Relaxed structures from a DFT study of the aqueous equilibrium [IrCl3(H2O)3] + Cl⁻ ⇌ [IrCl4(H2O)2]⁻ + H2O

They can include metastable forms and fragments. Learned potentials proposed many of the starting structures.

A dissolved species (4 Cl, 4 H, 1 Ir and 2 O atoms, charge -1, singlet), relaxed in B3LYP-D4 in a continuum of water:
11
pbc="F F F"
Ir -0.54 -0.117 0.047
Cl -2.136 0.346 1.71
Cl -0.908 1.993 -1.022
Cl 0.108 -2.175 1.082
Cl -2.06 -1.219 -1.37
O 0.917 0.888 1.245
O 1.004 -0.5 -1.379
H 0.929 1.829 0.99
H 0.654 0.884 2.184
H 0.649 -0.548 -2.285
H 1.382 -1.382 -1.203

A dissolved species (4 Cl, 4 H, 1 Ir and 2 O atoms, charge -1, singlet), relaxed in B3LYP-D4 in a continuum of water:
11
pbc="F F F"
Ir 0.468 0.187 -0.249
Cl 1.821 0.302 1.72
Cl 2.169 -0.917 -1.438
Cl -1.093 -0.021 -2.055
Cl 1.139 2.337 -0.922
O -0.243 -1.715 0.417
O -1.121 1.087 0.862
H -0.845 -2.086 -0.254
H 0.484 -2.36 0.492
H -0.883 1.988 1.146
H -1.896 1.2 0.28

A dissolved species (4 Cl, 4 H, 1 Ir and 2 O atoms, charge -1, singlet), relaxed in B3LYP-D4 in a continuum of water:
11
pbc="F F F"
Ir -0.002 0 -0.002
Cl -0.652 0.419 -2.268
Cl -2.302 0.063 0.662
Cl 2.299 -0.067 -0.666
Cl 0.65 -0.417 2.265
O 0.195 2.06 0.254
O -0.201 -2.06 -0.257
H -0.178 2.525 -0.519
H 1.14 2.304 0.265
H -1.146 -2.304 -0.237
H 0.196 -2.525 0.503

A dissolved species (4 Cl, 4 H, 1 Ir and 2 O atoms, charge -1, singlet), relaxed in B3LYP-D4 in a continuum of water:
11
pbc="F F F"
Ir 0.319 0.482 0.352
Cl 0.664 -1.379 1.818
Cl 0.045 1.991 2.136
Cl 2.624 0.906 0.168
Cl -0.205 2.154 -1.275
O -1.77 0.034 0.459
O 0.477 -0.919 -1.255
H -2.182 0.026 -0.423
H 0.773 -1.781 -0.906
H -1.904 -0.862 0.819
H 1.16 -0.652 -1.895

A dissolved species (4 Cl, 4 H, 1 Ir and 2 O atoms, charge -1, singlet), relaxed in B3LYP-D4 in a continuum of water:
11
pbc="F F F"
Ir -0.51 0.242 -0.375
Cl 0.473 2.398 -0.045
Cl -1.168 0.749 -2.576
Cl -1.245 -2.028 -0.564
Cl -2.566 0.939 0.53
O 0.183 -0.252 1.586
O 1.384 -0.411 -1.126
H 0.17 0.525 2.175
H -0.387 -0.917 2.013
H 2.115 0.097 -0.73
H 1.55 -1.342 -0.89

A dissolved species (4 Cl, 4 H, 1 Ir and 2 O atoms, charge -1, singlet), relaxed in B3LYP-D4 in a continuum of water:
11
pbc="F F F"
Ir 0.176 0.704 -0.221
Cl -1.043 2.41 -1.286
Cl -0.624 1.356 1.939
Cl 0.916 -0.238 -2.293
Cl 2.103 2.043 -0.049
O -1.561 -0.546 -0.333
O 1.242 -0.894 0.724
H 0.679 -1.403 1.334
H -2.092 -0.41 0.473
H -1.332 -1.492 -0.333
H 1.537 -1.529 0.045

A dissolved species (4 Cl, 4 H, 1 Ir and 2 O atoms, charge -1, singlet), relaxed in B3LYP-D4 in a continuum of water:
11
pbc="F F F"
Ir -0.682 -0.082 -0.362
Cl -1.326 1.956 0.713
Cl 0.251 -2.086 -1.283
Cl -1.514 0.625 -2.446
Cl -2.704 -1.146 0.195
O 0.126 -0.7 1.523
O 1.182 0.869 -0.82
H 0.422 0.062 2.052
H 1.418 1.535 -0.149
H 0.913 -1.261 1.401
H 1.914 0.227 -0.824

A dissolved species with 12 outer waters (4 Cl, 28 H, 1 Ir and 14 O atoms, charge -1, singlet), relaxed in B3LYP-D4 in a continuum of water:
47
pbc="F F F"
Ir -1.166 -1.09 -0.745
Cl -3.327 -1.266 0.247
Cl -1.846 0.768 -2.109
Cl -0.41 -2.904 0.634
Cl -1.779 -2.624 -2.444
O -0.489 0.217 0.768
O 0.754 -0.868 -1.577
H -0.44 1.168 0.486
H -1.064 0.201 1.578
H 0.773 -0.734 -2.573
H 1.373 -1.643 -1.387
O -2.937 2.714 2.437
H -2.152 3.257 2.265
H -3.301 2.498 1.542
O -1.534 -0.953 -5.113
H -2.044 -0.135 -5.004
H -1.729 -1.466 -4.297
O -2.155 0.141 2.896
H -2.815 -0.36 2.38
H -2.448 1.088 2.845
O 2.306 -2.905 -1.002
H 3.063 -2.575 -0.449
H 1.668 -3.274 -0.362
O -0.301 2.744 -0.169
H -0.899 2.58 -0.923
H -0.713 3.45 0.353
O 2.148 1.466 -0.864
H 1.667 0.645 -1.11
H 1.434 2.073 -0.587
O -4.011 1.848 0.065
H -3.395 1.937 -0.686
H -3.987 0.881 0.224
O 3.604 0.529 1.285
H 3.056 0.903 0.553
H 3.001 0.46 2.063
O 0.998 -0.471 -4.177
H 0.112 -0.568 -4.607
H 1.248 0.456 -4.313
O 4.337 -1.957 0.531
H 4.093 -1.031 0.807
H 5.171 -1.867 0.046
O 0.004 -1.533 3.538
H -0.773 -0.937 3.496
H -0.016 -1.983 2.669
O 2.032 0.32 3.544
H 1.58 1.157 3.724
H 1.309 -0.358 3.523

A dissolved species with 12 outer waters (4 Cl, 28 H, 1 Ir and 14 O atoms, charge -1, singlet), relaxed in B3LYP-D4 in a continuum of water:
47
pbc="F F F"
Ir -0.822 -0.082 1.096
Cl -1.943 0.044 3.184
Cl -2.741 0.835 -0.033
Cl 1.146 -0.9 2.173
Cl -1.662 -2.28 0.764
O -0.02 1.849 1.312
O 0.181 -0.067 -0.756
H -0.721 2.558 1.277
H 0.447 2.006 2.179
H -0.351 -0.382 -1.54
H 1.061 -0.515 -0.833
O 2.509 -1.286 -1.489
H 2.056 -1.791 -2.219
H 3.173 -0.722 -1.912
O -1.083 4.964 -1.02
H -0.189 5.319 -0.899
H -0.958 4.101 -1.49
O -3.306 -2.137 -1.968
H -2.931 -2.175 -1.062
H -3.357 -3.063 -2.253
O 0.983 2.584 3.698
H 0.083 2.915 3.938
H 1.531 3.378 3.606
O 0.967 -2.756 -3.15
H 0.219 -2.124 -3.22
H 0.722 -3.333 -2.386
O -0.97 2.469 -2.165
H -1.586 1.974 -1.584
H -0.122 2.019 -2.018
O 5.014 -4.033 1.635
H 5.563 -3.252 1.797
H 4.188 -3.678 1.229
O -1.107 -0.895 -2.945
H -1.965 -1.324 -2.689
H -1.338 -0.144 -3.515
O -1.704 3.138 3.978
H -1.839 3.529 3.09
H -1.869 2.184 3.819
O 2.659 -3.141 0.501
H 2.804 -2.511 -0.245
H 2.16 -2.588 1.14
O -1.975 3.703 1.223
H -1.685 4.262 0.457
H -2.615 3.069 0.849
O 0.415 -4.17 -0.827
H -0.261 -3.611 -0.391
H 1.239 -3.942 -0.338
